Relaxed crystal structures

Cu4TiTe4 (R3m), relaxed in r2SCAN:
{"group": "R3m", "cell": {"a": 8.354, "c": 10.509}, "sites": [["Ti", "3a", 0, 0, 0], ["Cu", "9b", 0.3384, 0.1692, 0.1671], ["Cu", "3a", 0, 0, 0.7215], ["Te", "3a", 0, 0, 0.2478], ["Te", "9b", 0.346, 0.173, 0.9164]]}

InSnTe (R-3m), relaxed in r2SCAN:
{"group": "R-3m", "cell": {"a": 4.479, "c": 38.42}, "sites": [["In", "6c", 0, 0, 0.247], ["Sn", "6c", 0, 0, 0.32], ["Te", "6c", 0, 0, 0.1199]]}
